Relaxed structures from a DFT study of a Si dangling bond (backed by two Si and one O) near the interface of Al2O3 on Si(001)

They can include metastable forms and reference structures, such as a clean host or a free molecule. Learned potentials proposed many of the starting structures, and made any amorphous part.

A reaction's end (Al54H5O94Si104, net moment 1 μB), relaxed in r2SCAN:
257
Lattice="10.8885 0 0 0 10.8885 0 0.0498 0.3116 31.9149" pbc="T T T"
O 1.453 4.241 0.028
O 4.033 7.087 0.103
Si 8.367 2.577 0.547
Si 0.239 5.292 0.524
Si 5.107 5.917 0.531
Si 6.003 10.427 0.491
Si 7.733 8.758 0.635
Si 10.694 0.435 0.68
Si 2.562 3.185 0.693
Si 3.043 8.25 0.711
Si 6.865 1.333 1.839
Si 1.383 6.958 1.805
Si 6.803 6.969 1.839
Si 9.565 4.161 1.871
Si 9.492 9.69 1.879
Si 1.43 1.546 1.954
Si 4.104 4.337 1.98
Si 4.311 9.674 1.997
Si 2.84 0.15 3.23
Si 5.513 2.834 3.15
Si 8.204 5.585 3.16
Si 0.032 8.309 3.171
Si 8.205 0.131 3.345
Si 0.005 2.851 3.32
Si 2.707 5.655 3.31
Si 5.54 8.264 3.372
Si 6.856 4.21 4.543
Si 1.416 9.668 4.549
Si 4.154 1.532 4.596
Si 1.382 4.242 4.641
Si 9.557 6.952 4.56
Si 9.564 1.494 4.681
Si 4.105 6.953 4.674
Si 6.88 9.637 4.706
Si 5.492 5.553 5.95
Si 0.07 0.118 5.964
Si 5.487 0.152 5.988
Si 2.768 2.868 5.965
Si 8.192 2.883 5.98
Si 0.019 5.607 5.972
Si 2.746 8.331 5.981
Si 8.245 8.277 6.012
Si 1.412 1.491 7.332
Si 4.133 4.215 7.324
Si 9.558 4.238 7.34
Si 6.848 6.915 7.336
Si 1.396 6.957 7.341
Si 4.112 9.677 7.344
Si 9.607 9.659 7.343
Si 6.848 1.512 7.354
Si 2.754 0.133 8.711
Si 8.233 0.135 8.69
Si 0.033 2.853 8.685
Si 5.475 2.871 8.701
Si 2.778 5.58 8.678
Si 8.207 5.581 8.716
Si 0.054 8.314 8.715
Si 5.483 8.297 8.686
Si 4.121 1.495 10.044
Si 1.406 4.218 10.03
Si 6.865 9.656 10.042
Si 9.567 1.498 10.085
Si 6.844 4.22 10.069
Si 4.137 6.926 10.063
Si 9.566 6.97 10.059
Si 1.397 9.664 10.095
Si 5.518 0.157 11.377
Si 2.747 2.838 11.391
Si 8.17 2.847 11.439
Si 0.049 5.599 11.373
Si 5.533 5.6 11.446
Si 2.766 8.276 11.417
Si 8.203 8.304 11.445
Si 0.025 0.128 11.469
Si 4.165 4.164 12.704
Si 9.535 4.28 12.707
Si 4.187 9.648 12.686
Si 1.405 1.499 12.804
Si 6.82 1.48 12.842
Si 1.392 6.917 12.785
Si 9.516 9.671 12.847
Si 6.896 6.948 12.871
Si 10.835 2.922 14.044
Si 2.83 5.504 14.026
Si 5.522 8.386 14.145
Si 2.858 10.966 14.052
Si 5.442 2.853 14.19
Si 8.266 5.552 14.241
Si 10.881 8.263 14.152
Si 8.137 11.024 14.267
Si 4.148 6.926 15.329
Si 1.419 4.184 15.354
Si 1.434 9.652 15.36
Si 9.488 1.64 15.507
Si 4.072 1.452 15.552
Si 6.828 4.183 15.569
Si 9.597 6.95 15.673
Si 6.753 9.7 15.728
Si 0.428 0.567 16.409
Si 2.103 2.252 16.523
Si 2.656 8.127 16.636
Si 0.501 5.806 16.748
Si 5.742 5.905 16.703
Si 7.97 2.705 17.048
Si 8.008 8.152 17.021
Si 5.585 0.468 17.108
O 1.554 7.01 17.197
O 6.904 6.939 17.289
O 7.009 1.345 17.522
H 0.128 0.298 17.846
O 4.773 3.141 17.76
O 3.573 8.735 17.807
H 3.906 2.912 18.131
O 2.167 2.348 18.203
O 0.398 5.034 18.193
H 5.126 3.796 18.402
O 8.546 8.793 18.399
O 8.342 3.334 18.472
O 5.208 0.362 18.753
Al 1.01 3.643 19.245
Al 1.609 0.86 19.276
O 1.51 10.038 19.293
Al 7.022 0.9 19.413
Al 3.743 8.279 19.458
O 8.786 0.623 19.623
O 2.462 4.66 19.598
O 5.464 7.664 19.588
O 0.342 2.056 19.687
Al 1.149 6.069 19.722
O 5.308 4.807 19.751
O 7.921 5.605 19.857
Al 8.659 9.65 19.944
Al 6.266 6.184 20.014
O 2.259 7.475 20.009
Al 7.731 3.767 20.145
O 10.692 7.233 20.079
O 6.6 2.346 20.292
Al 4.427 0.216 20.419
Al 0.867 8.792 20.363
O 6.926 10.186 20.354
O 2.892 1.084 20.499
Al 9.847 1.587 20.647
Al 3.857 4.487 20.603
O 0.232 4.717 20.559
Al 9.137 6.626 20.701
O 4.28 9.409 20.719
O 10.183 9.646 20.82
Al 6.032 8.732 20.976
O 8.097 8.106 21.086
O 9.109 3.128 21.184
O 4.141 3.074 21.617
O 6.108 6.622 21.771
O 5.24 0.759 21.906
Al 2.803 1.953 22.047
Al 5.863 2.526 22.046
O 6.946 4.074 22.037
O 3.397 5.538 22.023
O 10.639 0.939 22.061
O 1.393 9.223 22.121
Al 10.464 4.436 22.157
O 9.092 5.689 22.234
O 1.516 3.17 22.352
Al 10.656 10.043 22.53
O 6.23 9.148 22.742
Al 4.669 6.487 22.76
O 7.381 1.684 22.889
Al 8.221 8.454 22.887
Al 6.685 10.945 22.889
Al 8.339 3.13 22.983
Al 2.176 4.675 22.999
O 0.722 5.627 23.067
Al 7.238 5.585 23.09
O 10.01 8.316 23.189
O 8.369 10.229 23.247
O 2.184 0.947 23.338
O 4 7.978 23.276
Al 2.446 8.783 23.416
Al 0.428 1.808 23.54
O 10.082 3.177 23.471
O 5.309 2.746 23.957
O 5.501 5.578 23.984
Al 10.916 7.01 23.964
O 7.663 7.159 23.953
O 7.957 4.358 24.309
Al 5.001 9.201 24.276
O 10.761 10.833 24.257
O 3.006 4.127 24.425
O 5.761 10.848 24.491
O 1.482 7.859 24.586
Al 4.766 4.214 24.708
O 3.229 9.8 24.698
Al 9.141 10.495 24.84
Al 2.179 0.463 25.092
Al 5.099 1.44 25.083
O 1.055 2.065 25.317
O 10.257 6.171 25.366
Al 8.878 5.069 25.595
Al 7.407 7.686 25.644
O 5.721 8.305 25.647
O 3.473 1.596 25.709
O 8.558 9.057 25.7
Al 2.329 3.177 25.865
O 8.571 0.624 26.186
Al 2.007 8.442 26.216
O 7.723 6.103 26.442
O 1.462 10.228 26.435
O 4.496 4.351 26.486
O 1.857 4.931 26.533
O 5.895 2.034 26.559
O 9.879 4.229 26.813
O 3.48 7.446 26.761
Al 0.289 5.748 26.92
Al 3.394 5.711 27.067
Al 7.368 1.381 27.179
O 0.809 7.525 27.192
Al 5.196 8.117 27.418
Al 8.237 9.758 27.366
O 2.736 2.907 27.744
Al 4.734 2.868 27.674
O 7.261 8.293 27.683
Al 0.423 10.867 27.738
Al 9.686 2.983 27.997
O 9.949 9.728 27.953
O 7.974 2.655 28.181
Al 7.623 6.591 28.17
O 7.06 10.894 28.213
O 10.626 1.522 28.335
O 5.662 6.547 28.262
O 4.689 9.433 28.377
O 9.448 6.884 28.524
Al 10.647 8.136 28.488
O 0.529 5.225 28.683
O 4.438 1.358 28.766
Al 1.917 4.197 28.904
O 3.323 5.288 28.851
O 1.807 10.941 28.932
Al 2.709 1.545 28.95
O 5.607 3.781 28.952
Al 5.461 10.759 29.118
O 7.967 5.228 29.295
Al 5.01 5.405 29.417
Al 7.288 3.641 29.532
Al 9.821 5.41 29.619
O 9.916 3.517 29.686
O 1.652 2.687 29.905
O 0.568 8.582 29.892
Al 10.853 2.072 30.185
Al 1.409 9.943 30.376
O 5.708 10.921 30.836
O 0.397 0.426 31.03
O 5.535 5.553 31.034
O 7.538 3.159 31.152
O 10.299 6.018 31.166
H 8.2 8.692 31.164
H 3.432 2.872 31.531
O 2.633 9.615 31.496
O 9.786 1.982 31.88

A reaction's end (Al54H5O94Si104, net moment 1 μB), relaxed in r2SCAN:
257
Lattice="10.8885 0 0 0 10.8885 0 0.0498 0.3116 31.9149" pbc="T T T"
O 1.485 4.27 0.022
O 4.072 7.119 0.105
Si 0.262 5.311 0.518
Si 5.138 5.939 0.525
Si 6.033 10.447 0.492
Si 8.393 2.596 0.553
Si 7.774 8.787 0.638
Si 10.725 0.453 0.683
Si 2.596 3.214 0.682
Si 3.07 8.275 0.706
Si 6.9 1.353 1.847
Si 1.415 6.98 1.801
Si 6.845 6.991 1.832
Si 1.47 1.571 1.947
Si 9.603 4.179 1.879
Si 9.53 9.716 1.89
Si 4.142 4.361 1.977
Si 4.342 9.698 1.997
Si 2.885 0.186 3.234
Si 5.559 2.867 3.154
Si 8.251 5.616 3.164
Si 0.081 8.339 3.176
Si 0.057 2.877 3.326
Si 2.752 5.686 3.308
Si 8.251 0.162 3.355
Si 5.586 8.292 3.369
Si 6.907 4.242 4.549
Si 4.206 1.565 4.602
Si 1.438 4.273 4.647
Si 9.61 6.982 4.566
Si 1.467 9.7 4.556
Si 9.618 1.522 4.691
Si 4.155 6.982 4.675
Si 6.929 9.665 4.71
Si 0.127 0.149 5.979
Si 5.547 0.19 5.994
Si 2.836 2.91 5.976
Si 8.252 2.92 5.987
Si 0.081 5.644 5.977
Si 5.548 5.59 5.958
Si 8.304 8.313 6.02
Si 2.806 8.368 5.986
Si 1.479 1.532 7.335
Si 4.205 4.255 7.348
Si 9.625 4.276 7.347
Si 1.461 6.995 7.349
Si 6.911 6.951 7.343
Si 4.176 9.715 7.349
Si 6.914 1.548 7.363
Si 9.667 9.688 7.365
Si 2.83 0.183 8.714
Si 8.297 0.178 8.709
Si 0.107 2.895 8.691
Si 5.567 2.918 8.726
Si 2.844 5.626 8.694
Si 8.282 5.625 8.722
Si 0.127 8.346 8.738
Si 5.555 8.34 8.691
Si 1.474 4.26 10.046
Si 4.201 1.544 10.055
Si 9.648 1.543 10.093
Si 6.956 4.262 10.1
Si 4.215 6.973 10.072
Si 9.639 6.994 10.084
Si 1.474 9.721 10.097
Si 6.929 9.697 10.061
Si 5.594 0.215 11.4
Si 2.828 2.888 11.401
Si 0.111 5.613 11.415
Si 5.621 5.644 11.446
Si 2.851 8.346 11.415
Si 0.105 0.184 11.479
Si 8.307 2.901 11.488
Si 8.289 8.355 11.456
Si 4.257 4.21 12.706
Si 4.246 9.727 12.715
Si 6.936 1.531 12.849
Si 1.482 1.559 12.819
Si 9.686 4.271 12.847
Si 1.462 6.987 12.751
Si 6.987 6.989 12.866
Si 9.602 9.73 12.861
Si 2.921 5.61 13.965
Si 2.873 0.144 14.082
Si 0.076 8.314 14.148
Si 5.633 8.474 14.112
Si 0.164 2.93 14.234
Si 5.542 2.883 14.183
Si 8.27 0.219 14.303
Si 8.339 5.589 14.266
Si 4.228 7.036 15.245
Si 1.682 4.302 15.431
Si 1.481 9.721 15.401
Si 4.159 1.461 15.521
Si 6.885 4.221 15.596
Si 9.652 1.643 15.663
Si 9.676 7.004 15.66
Si 6.873 9.747 15.713
Si 5.767 5.992 16.636
Si 2.731 8.178 16.603
Si 0.583 5.876 16.712
Si 0.051 10.927 16.757
Si 3.011 2.945 16.867
Si 8.067 8.169 17.011
Si 5.646 0.459 17.068
Si 8.027 2.733 17.076
O 6.954 6.982 17.204
O 1.633 7.069 17.175
H 10.003 9.94 17.33
O 7.006 1.41 17.525
O 4.41 3.45 17.539
H 4.98 5.732 17.84
O 3.608 8.778 17.811
O 1.99 2.378 18.042
O 0.382 5.109 18.154
H 4.588 4.011 18.325
O 8.39 3.33 18.515
O 8.49 8.723 18.46
O 5.215 0.38 18.711
Al 1.554 0.889 19.127
Al 0.9 3.652 19.175
O 1.335 10.068 19.179
Al 6.992 0.896 19.412
Al 3.723 8.242 19.442
O 8.749 0.601 19.613
O 0.291 2.05 19.644
O 2.371 4.628 19.608
O 5.426 7.614 19.6
Al 1.081 6.066 19.721
O 5.191 4.744 19.779
O 7.839 5.575 19.855
Al 6.173 6.109 20.039
O 2.203 7.487 19.968
Al 8.605 9.631 19.962
O 10.634 7.235 20.077
Al 7.71 3.742 20.16
O 6.56 2.34 20.282
Al 0.798 8.804 20.318
Al 4.389 0.211 20.367
O 2.832 1.063 20.399
O 6.883 10.177 20.358
O 0.113 4.713 20.504
Al 9.822 1.562 20.628
Al 3.752 4.434 20.633
Al 9.075 6.599 20.684
O 4.242 9.403 20.674
O 10.125 9.633 20.828
Al 5.997 8.709 20.963
O 8.04 8.084 21.095
O 9.076 3.094 21.202
O 4.056 3.022 21.631
O 6.057 6.574 21.783
O 5.192 0.737 21.869
O 10.607 0.923 22.046
Al 2.693 1.91 21.977
Al 5.803 2.503 22.039
O 6.899 4.046 22.04
O 3.332 5.51 22.036
Al 10.414 4.392 22.13
O 1.358 9.224 22.082
O 9.036 5.663 22.221
O 1.436 3.163 22.31
Al 10.619 10.027 22.521
O 6.172 9.124 22.729
Al 4.615 6.455 22.764
O 7.329 1.656 22.877
Al 8.187 8.43 22.885
Al 6.631 10.92 22.862
Al 8.287 3.102 22.993
Al 2.115 4.639 23.007
O 0.666 5.599 23.041
Al 7.193 5.564 23.087
O 9.975 8.301 23.184
O 8.315 10.205 23.239
O 2.125 0.936 23.314
O 3.953 7.956 23.257
Al 2.403 8.767 23.384
Al 0.364 1.775 23.548
O 10.03 3.149 23.485
Al 10.876 6.985 23.946
O 5.277 2.731 23.953
O 5.45 5.561 23.995
O 7.622 7.14 23.953
O 10.706 10.825 24.244
O 7.91 4.34 24.313
Al 4.959 9.18 24.259
O 2.958 4.093 24.424
O 5.715 10.83 24.472
O 1.445 7.84 24.558
Al 4.722 4.19 24.706
O 3.184 9.783 24.668
Al 9.087 10.483 24.828
Al 2.15 0.446 25.071
Al 5.069 1.423 25.076
O 1.02 2.038 25.317
O 10.23 6.148 25.353
Al 8.846 5.052 25.589
Al 7.37 7.675 25.642
O 5.684 8.297 25.641
O 3.44 1.572 25.694
O 8.525 9.044 25.695
Al 2.296 3.149 25.867
O 8.534 0.615 26.177
Al 1.97 8.426 26.192
O 7.703 6.095 26.442
O 1.43 10.212 26.417
O 4.47 4.337 26.483
O 1.833 4.914 26.536
O 5.864 2.018 26.557
O 9.852 4.218 26.81
O 3.446 7.438 26.753
Al 0.263 5.733 26.908
Al 3.373 5.702 27.063
Al 7.341 1.373 27.18
O 0.774 7.512 27.172
Al 5.167 8.113 27.416
Al 8.212 9.748 27.361
O 2.717 2.892 27.738
Al 4.717 2.864 27.678
O 7.232 8.285 27.677
Al 0.403 10.861 27.726
O 9.927 9.723 27.946
Al 9.661 2.975 27.998
O 7.95 2.644 28.187
Al 7.602 6.587 28.169
O 7.04 10.885 28.212
O 10.608 1.516 28.333
O 5.635 6.539 28.252
O 4.671 9.424 28.389
O 9.422 6.89 28.536
Al 10.63 8.133 28.48
O 0.506 5.224 28.675
O 4.422 1.353 28.774
O 3.304 5.278 28.847
Al 2.693 1.539 28.949
Al 1.895 4.193 28.892
O 1.792 10.937 28.916
O 5.591 3.776 28.958
Al 5.447 10.753 29.125
O 7.952 5.222 29.291
Al 4.992 5.402 29.416
Al 7.273 3.637 29.54
Al 9.806 5.41 29.621
O 9.903 3.514 29.682
O 1.641 2.687 29.903
O 0.569 8.581 29.874
Al 10.844 2.071 30.181
Al 1.409 9.939 30.367
O 5.724 10.932 30.839
O 0.405 0.427 31.029
O 5.539 5.567 31.024
O 7.552 3.175 31.164
O 10.307 6.016 31.164
H 8.25 8.728 31.168
H 3.46 2.913 31.51
O 2.643 9.624 31.482
O 9.81 1.997 31.884

A reaction's end (Al54H5O94Si104, net moment 1 μB), relaxed in r2SCAN:
257
Lattice="10.8885 0 0 0 10.8885 0 0.0498 0.3116 31.9149" pbc="T T T"
O 4.045 7.08 0.094
Si 0.244 5.285 0.513
Si 5.114 5.909 0.532
Si 6.004 10.419 0.495
Si 8.366 2.56 0.558
Si 7.738 8.755 0.634
Si 10.693 0.413 0.694
Si 2.569 3.19 0.677
Si 3.049 8.242 0.699
Si 6.864 1.323 1.847
Si 1.387 6.953 1.795
Si 6.813 6.963 1.835
Si 1.438 1.545 1.941
Si 9.576 4.151 1.865
Si 9.491 9.679 1.893
Si 4.107 4.333 1.979
Si 4.31 9.668 1.992
Si 2.847 0.153 3.225
Si 5.517 2.832 3.151
Si 8.217 5.581 3.154
Si 0.042 8.301 3.172
Si 0.017 2.846 3.315
Si 2.711 5.655 3.305
Si 8.208 0.127 3.353
Si 5.547 8.261 3.366
Si 6.866 4.211 4.537
Si 1.425 9.669 4.545
Si 4.16 1.531 4.598
Si 1.389 4.242 4.639
Si 9.565 6.947 4.561
Si 9.574 1.494 4.678
Si 4.111 6.954 4.667
Si 6.882 9.633 4.707
Si 5.502 5.558 5.939
Si 0.082 0.122 5.959
Si 5.496 0.154 5.989
Si 2.778 2.872 5.963
Si 8.204 2.887 5.975
Si 0.03 5.607 5.971
Si 2.759 8.335 5.976
Si 8.253 8.276 6.01
Si 1.422 1.496 7.329
Si 6.862 1.517 7.35
Si 4.145 4.226 7.316
Si 9.57 4.24 7.339
Si 6.854 6.916 7.332
Si 1.41 6.963 7.336
Si 4.121 9.681 7.343
Si 9.618 9.664 7.334
Si 2.765 0.141 8.706
Si 8.251 0.144 8.682
Si 0.049 2.86 8.683
Si 5.49 2.885 8.687
Si 2.794 5.592 8.672
Si 8.217 5.586 8.707
Si 0.069 8.325 8.702
Si 5.495 8.303 8.682
Si 4.136 1.514 10.026
Si 1.426 4.228 10.023
Si 9.577 6.982 10.037
Si 6.884 9.663 10.03
Si 9.587 1.503 10.083
Si 6.86 4.225 10.062
Si 4.146 6.941 10.065
Si 1.404 9.677 10.088
Si 5.542 0.184 11.341
Si 0.062 5.617 11.341
Si 2.763 2.843 11.378
Si 8.187 2.848 11.428
Si 5.554 5.614 11.428
Si 2.767 8.295 11.41
Si 8.232 8.32 11.423
Si 0.048 0.144 11.468
Si 4.193 9.705 12.642
Si 4.186 4.175 12.679
Si 9.566 4.287 12.671
Si 1.426 1.517 12.808
Si 6.846 1.471 12.832
Si 1.374 6.94 12.767
Si 6.928 6.966 12.839
Si 9.535 9.684 12.844
Si 10.858 2.937 14.016
Si 2.82 5.52 13.95
Si 5.558 8.454 14.042
Si 2.881 10.998 14.046
Si 5.479 2.856 14.15
Si 8.317 5.575 14.178
Si 10.885 8.285 14.158
Si 8.161 0.14 14.272
Si 4.151 7.009 15.151
Si 1.451 4.193 15.317
Si 1.469 9.667 15.357
Si 9.53 1.649 15.496
Si 6.919 4.169 15.484
Si 4.11 1.494 15.551
Si 9.586 6.949 15.673
Si 6.755 9.679 15.712
Si 0.503 0.609 16.385
Si 5.699 5.882 16.437
Si 2.16 2.306 16.533
Si 2.707 8.126 16.577
Si 0.528 5.816 16.687
Si 8.025 2.71 17.017
Si 7.901 8.047 17.011
Si 5.606 0.463 17.067
O 1.645 6.969 17.158
O 6.739 6.852 17.311
O 6.99 1.402 17.512
O 4.641 5.051 17.491
H 3.723 5.356 17.507
H 0.178 0.336 17.824
O 3.627 8.678 17.781
O 0.42 5.06 18.146
O 2.152 2.422 18.212
O 8.446 8.694 18.389
O 8.41 3.312 18.457
O 5.2 0.43 18.731
H 5 4.822 18.801
Al 1.597 0.886 19.218
Al 0.983 3.654 19.211
O 1.53 10.052 19.304
Al 7.028 0.902 19.383
Al 3.683 8.311 19.455
O 8.784 0.585 19.591
O 2.43 4.71 19.622
O 0.333 2.059 19.7
Al 1.105 6.094 19.672
O 5.388 7.622 19.719
O 5.235 4.848 19.816
O 7.912 5.543 19.867
Al 8.633 9.579 19.908
O 10.67 7.264 20.04
O 2.227 7.489 20.009
Al 7.819 3.711 20.131
Al 6.318 6.214 20.137
O 6.611 2.359 20.262
O 6.925 10.168 20.305
Al 4.389 0.308 20.384
Al 0.849 8.808 20.353
O 2.843 1.131 20.499
O 0.11 4.772 20.48
Al 9.857 1.513 20.641
Al 3.754 4.472 20.7
Al 9.186 6.531 20.705
O 4.227 9.496 20.658
O 10.151 9.637 20.803
Al 5.927 8.845 20.939
O 8.096 8.021 21.062
O 9.144 3.064 21.202
O 4.134 3.051 21.643
O 5.276 0.749 21.866
O 6.139 6.483 21.868
Al 2.684 2.019 22.026
O 10.605 0.891 22.09
Al 5.876 2.506 22.055
O 6.963 4.021 22.052
Al 10.553 4.354 22.137
O 3.41 5.55 22.089
O 1.36 9.22 22.13
O 1.509 3.347 22.163
O 9.112 5.612 22.251
Al 10.601 9.992 22.527
O 6.18 9.128 22.7
Al 4.699 6.463 22.842
Al 8.195 8.382 22.848
O 7.406 1.648 22.892
Al 6.682 10.926 22.877
Al 8.371 3.097 22.981
Al 2.169 4.714 23.047
Al 7.251 5.521 23.115
O 0.715 5.642 23.072
O 9.986 8.281 23.183
O 8.334 10.159 23.231
O 3.984 7.955 23.284
O 2.081 1.068 23.368
Al 2.427 8.764 23.41
O 10.123 3.119 23.496
Al 0.296 1.652 23.675
O 5.317 2.71 23.966
Al 10.891 6.992 23.982
O 7.646 7.121 23.958
O 5.487 5.534 24.073
O 7.976 4.303 24.323
Al 4.98 9.2 24.26
O 10.68 10.795 24.282
O 2.968 4.034 24.425
O 5.778 10.826 24.485
O 1.466 7.859 24.6
O 3.236 9.866 24.585
Al 4.731 4.153 24.734
Al 9.058 10.439 24.845
Al 2.204 0.452 25.109
Al 5.107 1.41 25.095
O 1.013 1.976 25.432
O 10.242 6.144 25.381
Al 8.867 5.038 25.611
Al 7.366 7.644 25.643
O 5.685 8.287 25.637
O 3.477 1.58 25.725
O 8.518 9.009 25.713
Al 2.289 3.14 25.909
O 8.527 0.587 26.181
Al 1.954 8.377 26.259
O 7.698 6.066 26.443
O 1.476 10.173 26.423
O 4.449 4.298 26.505
O 1.836 4.913 26.507
O 5.879 2.001 26.58
O 9.866 4.196 26.826
O 3.446 7.41 26.768
Al 0.27 5.699 26.937
Al 3.365 5.67 27.093
Al 7.349 1.346 27.2
O 0.77 7.475 27.219
Al 5.17 8.085 27.42
Al 8.207 9.714 27.381
Al 4.702 2.826 27.692
O 7.221 8.252 27.689
Al 0.41 10.839 27.717
O 2.694 2.883 27.78
O 9.934 9.693 27.936
Al 9.671 2.948 28.011
O 7.958 2.622 28.194
O 5.623 6.502 28.249
Al 7.593 6.55 28.174
O 7.04 10.854 28.225
O 10.597 1.479 28.346
O 4.664 9.403 28.374
O 9.415 6.849 28.532
Al 10.61 8.104 28.509
O 0.516 5.184 28.695
O 4.404 1.318 28.772
O 3.294 5.254 28.877
O 1.779 10.9 28.923
Al 2.676 1.505 28.971
O 5.58 3.743 28.965
Al 1.893 4.161 28.996
Al 5.435 10.723 29.13
O 7.942 5.188 29.293
Al 4.989 5.371 29.43
Al 7.262 3.605 29.544
Al 9.796 5.375 29.629
O 9.904 3.485 29.695
O 1.624 2.631 29.945
O 0.538 8.549 29.905
Al 10.818 2.025 30.205
Al 1.385 9.909 30.38
O 5.7 10.906 30.838
O 0.376 0.384 31.038
O 5.539 5.539 31.033
O 7.534 3.134 31.16
O 10.288 6.002 31.16
H 8.207 8.697 31.16
H 3.45 2.893 31.512
O 2.641 9.592 31.466
O 9.779 1.954 31.883
O 1.518 4.56 31.9
